Relaxed crystal structures

Bi2GeS4 (R-3m), relaxed in r2SCAN+rVV10:
{"group": "R-3m", "cell": {"a": 3.959, "c": 37.547}, "sites": [["Bi", "6c", 0, 0, 0.4238], ["Ge", "3a", 0, 0, 0], ["S", "6c", 0, 0, 0.1294], ["S", "6c", 0, 0, 0.2936]]}

Mg4GeBiI (P-3m1), relaxed in r2SCAN+rVV10:
{"group": "P-3m1", "cell": {"a": 4.502, "c": 21.377}, "sites": [["Ge", "2d", "1/3", "2/3", 0.0858], ["Mg", "2d", "2/3", "1/3", 0.0428], ["Mg", "2c", 0, 0, 0.1282], ["Mg", "2d", "1/3", "2/3", 0.2148], ["Bi", "2c", 0, 0, 0.2684], ["Mg", "2d", "2/3", "1/3", 0.3465], ["I", "2d", "1/3", "2/3", 0.4195]]}

BaMg3GeBiI (P-3m1), relaxed in r2SCAN+rVV10:
{"group": "P-3m1", "cell": {"a": 4.703, "c": 23.049}, "sites": [["Ge", "2d", "1/3", "2/3", 0.0785], ["Mg", "2d", "2/3", "1/3", 0.0396], ["Mg", "2c", 0, 0, 0.1153], ["Mg", "2d", "1/3", "2/3", 0.1981], ["Bi", "2c", 0, 0, 0.2423], ["Ba", "2d", "2/3", "1/3", 0.3397], ["I", "2d", "1/3", "2/3", 0.4277]]}

BaMg3GeBiF (P-3m1), relaxed in r2SCAN+rVV10:
{"group": "P-3m1", "cell": {"a": 4.604, "c": 19.265}, "sites": [["Ge", "2d", "1/3", "2/3", 0.0946], ["Mg", "2d", "2/3", "1/3", 0.0474], ["Mg", "2c", 0, 0, 0.1397], ["Mg", "2d", "1/3", "2/3", 0.2381], ["Bi", "2c", 0, 0, 0.2921], ["Ba", "2d", "2/3", "1/3", 0.4103], ["F", "2d", "1/3", "2/3", 0.4544]]}

Ba3Ge2Bi3(OH)3 (C2/m), relaxed in r2SCAN+rVV10:
{"group": "C2/m", "cell": {"a": 7.614, "b": 13.167, "c": 13.548, "beta": 101.5}, "sites": [["Ge", "8j", 0.033, 0.3332, 0.0934], ["Bi", "4i", 0.7536, 0, 0.132], ["Bi", "8j", 0.1934, 0.1462, 0.1318], ["Ba", "4i", 0.4563, 0, 0.3287], ["Ba", "8j", 0.9468, 0.1698, 0.3282], ["O", "4i", 0.1462, 0, 0.4085], ["O", "8j", 0.1457, 0.333, 0.4093], ["H", "4i", 0.1656, 0, 0.4812], ["H", "8j", 0.1717, 0.3351, 0.4821]]}

SrBiGe(OH)Se3 (C2/m), relaxed in r2SCAN+rVV10:
{"group": "C2/m", "cell": {"a": 7.084, "b": 12.316, "c": 25.238, "beta": 90.28}, "sites": [["Bi", "4g", 0, 0.3461, 0], ["Se", "4i", 0.3284, 0, 0.0641], ["Se", "8j", 0.3275, 0.3357, 0.0734], ["Ge", "4i", 0.6899, 0, 0.1326], ["Ge", "8j", 0.6691, 0.3112, 0.1334], ["Se", "4i", 0.9907, 0, 0.1962], ["Se", "8j", -0.0006, 0.3294, 0.1947], ["Bi", "8j", 0.3416, 0.337, 0.2652], ["Se", "4i", 0.6656, 0, 0.3332], ["Se", "8j", 0.6647, 0.3334, 0.3331], ["Sr", "4i", -0.0003, 0, 0.4098], ["Sr", "8j", -0.0007, 0.3337, 0.4093], ["O", "4i", 0.3344, 0, 0.4515], ["O", "8j", 0.333, 0.3328, 0.4517], ["H", "4i", 0.3351, 0, 0.4897], ["H", "8j", 0.3336, 0.3322, 0.49]]}

Sr3Bi3Ge3(OH)2Se9F (C2/m), relaxed in r2SCAN+rVV10:
{"group": "C2/m", "cell": {"a": 7.082, "b": 12.3, "c": 25.176, "beta": 90.39}, "sites": [["Bi", "4g", 0, 0.3459, 0], ["Se", "4i", 0.3291, 0, 0.0644], ["Se", "8j", 0.3281, 0.3357, 0.0735], ["Ge", "4i", 0.6907, 0, 0.1329], ["Ge", "8j", 0.67, 0.3114, 0.1337], ["Se", "4i", 0.9922, 0, 0.1969], ["Se", "8j", 0.0006, 0.3296, 0.1952], ["Bi", "8j", 0.3433, 0.3366, 0.2659], ["Se", "4i", 0.6675, 0, 0.3337], ["Se", "8j", 0.6649, 0.332, 0.3346], ["Sr", "4i", -0.0001, 0, 0.4107], ["Sr", "8j", 0.0015, 0.3358, 0.4108], ["F", "4i", 0.3305, 0, 0.446], ["O", "8j", 0.3376, 0.3306, 0.4521], ["H", "8j", 0.3353, 0.3331, 0.4904]]}

CaBiGe(OH)Se3 (C2/m), relaxed in r2SCAN+rVV10:
{"group": "C2/m", "cell": {"a": 6.902, "b": 11.978, "c": 25.098, "beta": 90.24}, "sites": [["Bi", "4g", 0, 0.3429, 0], ["Se", "4i", 0.3235, 0, 0.0659], ["Se", "8j", 0.3299, 0.3362, 0.0748], ["Ge", "4i", 0.6817, 0, 0.1358], ["Ge", "8j", 0.6673, 0.3151, 0.1362], ["Se", "4i", 0.9954, 0, 0.2004], ["Se", "8j", 0.9975, 0.3327, 0.1989], ["Bi", "8j", 0.3402, 0.3364, 0.271], ["Se", "4i", 0.6632, 0, 0.3411], ["Se", "8j", 0.6652, 0.3341, 0.3414], ["Ca", "4i", 0.9975, 0, 0.4126], ["Ca", "8j", 0.9999, 0.3329, 0.4125], ["O", "4i", 0.3336, 0, 0.4509], ["O", "8j", 0.3321, 0.333, 0.4517], ["H", "4i", 0.3342, 0, 0.4894], ["H", "8j", 0.3329, 0.3327, 0.4903]]}

Ca2Ag2Bi2Ge2(OH)2S7 (P21/m), relaxed in r2SCAN+rVV10:
{"group": "P2_1/m", "cell": {"a": 6.692, "b": 3.878, "c": 27.671, "beta": 95.88}, "sites": [["S", "2e", 0.233, 0.25, -0.0084], ["Bi", "2e", 0.5897, 0.25, 0.0625], ["Ag", "2e", 0.1115, 0.75, 0.0601], ["S", "2e", 0.9352, 0.25, 0.1253], ["S", "2e", 0.4223, 0.75, 0.1209], ["Ge", "2e", 0.2995, 0.25, 0.1819], ["Ge", "2e", 0.8257, 0.75, 0.1762], ["S", "2e", 0.6424, 0.25, 0.2373], ["S", "2e", 0.1416, 0.75, 0.2325], ["Ag", "2e", 0.0219, 0.25, 0.298], ["Bi", "2e", 0.5152, 0.75, 0.2961], ["S", "2e", 0.3588, 0.25, 0.3589], ["S", "2e", 0.856, 0.75, 0.3564], ["Ca", "2e", 0.7186, 0.25, 0.4189], ["Ca", "2e", 0.2146, 0.75, 0.4186], ["O", "2e", 0.0658, 0.25, 0.4553], ["O", "2e", 0.5646, 0.75, 0.4559], ["H", "2e", 0.0839, 0.25, 0.4904], ["H", "2e", 0.5762, 0.75, 0.491]]}

Ca2Ag2Bi2Ge2(OH)2Se7 (P21/m), relaxed in r2SCAN+rVV10:
{"group": "P2_1/m", "cell": {"a": 6.872, "b": 4, "c": 28.59, "beta": 94.76}, "sites": [["Ag", "2e", 0.0163, 0.25, 0.3031], ["Ag", "2e", 0.8908, 0.25, 0.9375], ["Ca", "2e", 0.7262, 0.25, 0.4227], ["Ca", "2e", 0.7763, 0.25, 0.5768], ["Bi", "2e", 0.475, 0.25, 0.7027], ["Bi", "2e", 0.5984, 0.25, 0.0604], ["Ge", "2e", 0.1854, 0.25, 0.8281], ["Ge", "2e", 0.3051, 0.25, 0.1877], ["O", "2e", 0.0724, 0.25, 0.4571], ["O", "2e", 0.4334, 0.25, 0.5426], ["H", "2e", 0.0864, 0.25, 0.491], ["H", "2e", 0.4236, 0.25, 0.5087], ["Se", "2e", 0.1296, 0.25, 0.6397], ["Se", "2e", 0.2325, 0.25, 0], ["Se", "2e", 0.3683, 0.25, 0.3603], ["Se", "2e", 0.5468, 0.25, 0.8775], ["Se", "2e", 0.6693, 0.25, 0.2374], ["Se", "2e", 0.8432, 0.25, 0.7631], ["Se", "2e", 0.9607, 0.25, 0.1226]]}

Ca4Ag4Bi4Ge4(OH)3Se14Cl (P-1), relaxed in r2SCAN+rVV10:
{"group": "P-1", "cell": {"a": 8.015, "b": 8.047, "c": 28.796, "alpha": 94, "beta": 86.11, "gamma": 120.13}, "sites": [["Se", "2i", 0.2322, 0.2402, -0.0029], ["Se", "2i", 0.2325, 0.7406, -0.0035], ["Bi", "2i", 0.5632, 0.4206, 0.0601], ["Bi", "2i", 0.5636, 0.923, 0.0605], ["Ag", "2i", 0.0838, 0.4317, 0.0606], ["Ag", "2i", 0.0823, 0.9316, 0.0608], ["Se", "2i", 0.8882, 0.5999, 0.1207], ["Se", "2i", 0.8876, 0.0984, 0.1207], ["Se", "2i", 0.3769, 0.5938, 0.1215], ["Se", "2i", 0.3805, 0.0955, 0.1207], ["Ge", "2i", 0.2102, 0.2813, 0.1839], ["Ge", "2i", 0.2099, 0.7709, 0.1838], ["Ge", "2i", 0.7315, 0.783, 0.1702], ["Ge", "2i", 0.7292, 0.2826, 0.1708], ["Se", "2i", 0.5339, 0.4507, 0.2338], ["Se", "2i", 0.5341, 0.9504, 0.2339], ["Se", "2i", 0.0301, 0.4483, 0.2331], ["Se", "2i", 0.0237, 0.9451, 0.2333], ["Ag", "2i", 0.8711, 0.6439, 0.2979], ["Ag", "2i", 0.8711, 0.1263, 0.2978], ["Bi", "2i", 0.369, 0.6334, 0.295], ["Bi", "2i", 0.3621, 0.1288, 0.2915], ["Se", "2i", 0.1861, 0.309, 0.3571], ["Se", "2i", 0.1862, 0.8058, 0.3571], ["Se", "2i", 0.6818, 0.8048, 0.3555], ["Se", "2i", 0.69, 0.3074, 0.3494], ["Ca", "2i", 0.5224, 0.4738, 0.4151], ["Ca", "2i", 0.5225, 0.0063, 0.4151], ["Ca", "2i", -0.0134, 0.4723, 0.4159], ["Ca", "2i", 0.0082, 0.984, 0.4194], ["O", "2i", 0.8403, 0.6588, 0.448], ["O", "2i", 0.8402, 0.1555, 0.448], ["O", "2i", 0.3358, 0.1551, 0.4486], ["H", "2i", 0.823, 0.6413, 0.4812], ["H", "2i", 0.823, 0.1723, 0.4812], ["H", "2i", 0.3553, 0.1731, 0.4817], ["Cl", "2i", 0.3334, 0.6589, 0.4689]]}

Ca2Ag5Bi5Ge5(OH)Se16F (P21/m), relaxed in r2SCAN+rVV10:
{"group": "P2_1/m", "cell": {"a": 6.959, "b": 4.062, "c": 57.386, "beta": 90.27}, "sites": [["Ge", "2e", 0.2466, 0.25, 0.0029], ["Se", "2e", 0.5859, 0.25, 0.0278], ["Se", "2e", 0.0833, 0.75, 0.0278], ["Ag", "2e", 0.9178, 0.25, 0.0567], ["Bi", "2e", 0.4194, 0.75, 0.0583], ["Se", "2e", 0.2382, 0.25, 0.0879], ["Se", "2e", 0.7716, 0.75, 0.0873], ["Bi", "2e", 0.5921, 0.25, 0.117], ["Ag", "2e", 0.0977, 0.75, 0.1184], ["Se", "2e", 0.9272, 0.25, 0.1472], ["Se", "2e", 0.4248, 0.75, 0.1477], ["Ge", "2e", 0.2658, 0.25, 0.1782], ["Ge", "2e", 0.7719, 0.75, 0.1722], ["Se", "2e", 0.5955, 0.25, 0.2029], ["Se", "2e", 0.0961, 0.75, 0.2032], ["Ag", "2e", 0.9415, 0.25, 0.2318], ["Bi", "2e", 0.438, 0.75, 0.2337], ["Se", "2e", 0.2652, 0.25, 0.2648], ["Se", "2e", 0.794, 0.75, 0.2608], ["Bi", "2e", 0.6135, 0.25, 0.2919], ["Ag", "2e", 0.1063, 0.75, 0.2939], ["Se", "2e", -0.0377, 0.25, 0.3232], ["Se", "2e", 0.4601, 0.75, 0.3222], ["Ge", "2e", 0.2632, 0.25, 0.354], ["Ge", "2e", 0.7883, 0.75, 0.3476], ["Se", "2e", 0.6459, 0.25, 0.3796], ["Se", "2e", 0.1186, 0.75, 0.3785], ["Ag", "2e", -0.0665, 0.25, 0.4148], ["Bi", "2e", 0.4639, 0.75, 0.4072], ["Se", "2e", 0.285, 0.25, 0.4375], ["Se", "2e", 0.7607, 0.75, 0.4418], ["Ca", "2e", 0.6126, 0.25, 0.4733], ["Ca", "2e", 0.1103, 0.75, 0.4668], ["O", "2e", -0.0394, 0.25, 0.4831], ["H", "2e", 0.0519, 0.25, 0.4958], ["F", "2e", 0.4119, 0.75, 0.4864]]}

Ca4Ag4Bi4Ge4(OH)3Se14Cl (P21/m), relaxed in r2SCAN+rVV10:
{"group": "P2_1/m", "cell": {"a": 7.225, "b": 4.058, "c": 55.195, "beta": 93.98}, "sites": [["Se", "2e", 0.9536, 0.75, 0.2425], ["Bi", "2e", 0.5973, 0.75, 0.2078], ["Se", "2e", 0.267, 0.75, 0.1767], ["Ge", "2e", 0.8988, 0.75, 0.1477], ["Se", "2e", 0.5905, 0.75, 0.12], ["Ag", "2e", 0.154, 0.75, 0.088], ["Se", "2e", 0.835, 0.75, 0.051], ["Ca", "2e", 0.4531, 0.75, 0.0283], ["O", "2e", 0.1337, 0.75, 0.0088], ["H", "2e", 0.2235, 0.75, -0.0034], ["Se", "2e", 0.4149, 0.25, 0.2354], ["Ag", "2e", 0.0805, 0.25, 0.2085], ["Se", "2e", 0.7783, 0.25, 0.1779], ["Ge", "2e", 0.3688, 0.25, 0.1495], ["Se", "2e", 0.0682, 0.25, 0.1209], ["Bi", "2e", 0.7063, 0.25, 0.0886], ["Se", "2e", 0.3523, 0.25, 0.0663], ["Ca", "2e", 0.0683, 0.25, 0.0271], ["O", "2e", 0.3776, 0.25, 0.0074], ["H", "2e", 0.2818, 0.25, -0.0059], ["Ag", "2e", 0.2914, 0.75, 0.2692], ["Se", "2e", 0.5917, 0.75, 0.3003], ["Ge", "2e", 1.001, 0.75, 0.3279], ["Se", "2e", 0.2951, 0.75, 0.3578], ["Bi", "2e", 0.6587, 0.75, 0.3884], ["Se", "2e", 1.0032, 0.75, 0.4162], ["Ca", "2e", 0.3296, 0.75, 0.4515], ["Cl", "2e", 0.7105, 0.75, 0.4766], ["Bi", "2e", 0.7739, 0.25, 0.2703], ["Se", "2e", 0.1059, 0.25, 0.3008], ["Ge", "2e", 0.4716, 0.25, 0.3305], ["Se", "2e", 0.786, 0.25, 0.3574], ["Ag", "2e", 0.1922, 0.25, 0.3904], ["Se", "2e", 0.5119, 0.25, 0.4222], ["Ca", "2e", 0.8791, 0.25, 0.4495], ["O", "2e", 0.1881, 0.25, 0.4655], ["H", "2e", 0.2037, 0.25, 0.4831]]}
